Relaxed point defects in AuLa2S4Rb3 (R-3m)

Each is one defect in a periodic cell, named by the atoms that it adds and removes. Nearby atoms may have rearranged, and its site needn't be the most stable one. Unless it was free, the lattice is the bulk crystal's, which may come from another functional.

One S vacancy (Au7La14Rb21S27), relaxed in r2SCAN:
69
Lattice="8.6858 7.5221 0 -19.543 -3.761 0 0 -2.5074 19.8106" pbc="T T T"
Au -13.028 0 0.009
Au -8.683 0.03 -0.001
Au -4.371 -0.014 0
Au -6.489 3.745 0
Rb -17.339 -2.524 2.256
Rb -13.012 -2.512 2.286
Rb -2.203 1.235 2.255
Rb -10.861 1.272 2.285
Rb -6.514 1.254 2.296
Rb 4.331 5.003 2.286
Rb -0.002 5.052 2.256
S -15.204 -1.252 4.596
S -10.857 -1.258 4.596
S -6.514 -1.261 4.596
S -8.692 2.511 4.597
S -4.336 2.512 4.597
S 6.518 6.272 4.596
La -13.028 0 6.094
La -8.682 -0.005 6.099
La -4.34 0.005 6.099
La -0.001 -0.027 6.122
La -6.52 3.761 6.099
La -2.195 3.775 6.123
La 2.195 3.774 6.123
S -13.019 -2.51 7.614
S -8.685 -2.513 7.602
S -10.859 1.264 7.614
S -6.514 1.254 7.613
S -2.167 1.257 7.601
S 2.167 1.256 7.601
S 4.335 5.008 7.614
Rb -15.198 -1.259 9.916
Rb -2.177 -1.253 9.915
Rb -10.854 -1.25 9.915
Rb -6.515 -1.249 9.913
Rb -8.681 2.507 9.914
Rb -4.346 2.505 9.914
Rb 0 2.507 9.904
S -15.199 -3.761 12.2
S -13.028 -0.001 12.199
S -8.685 0.001 12.2
S -4.343 0 12.2
S 0 0 12.197
S -2.172 3.761 12.197
S 2.171 3.761 12.196
La -13.028 -2.508 13.718
La -8.686 -2.507 13.715
La -4.343 -2.509 13.716
La -10.857 1.253 13.716
La -6.513 1.254 13.718
La -2.172 1.254 13.715
La 2.171 1.254 13.715
S -17.371 -5.013 15.222
S -10.857 -1.254 15.226
S -6.514 -1.255 15.224
S -2.171 -1.256 15.221
S -4.342 2.507 15.227
S -0.002 2.507 15.221
S 4.342 2.507 15.226
Rb -15.2 -3.764 17.533
Rb -10.855 -3.759 17.532
Rb -8.683 0.017 17.522
Rb -4.329 -0.012 17.522
Rb 0 0 17.523
Rb 2.155 3.754 17.521
Rb 6.512 3.762 17.532
Au 0.002 -2.497 19.805
Au -2.163 1.248 19.806
Au 2.161 1.25 19.807
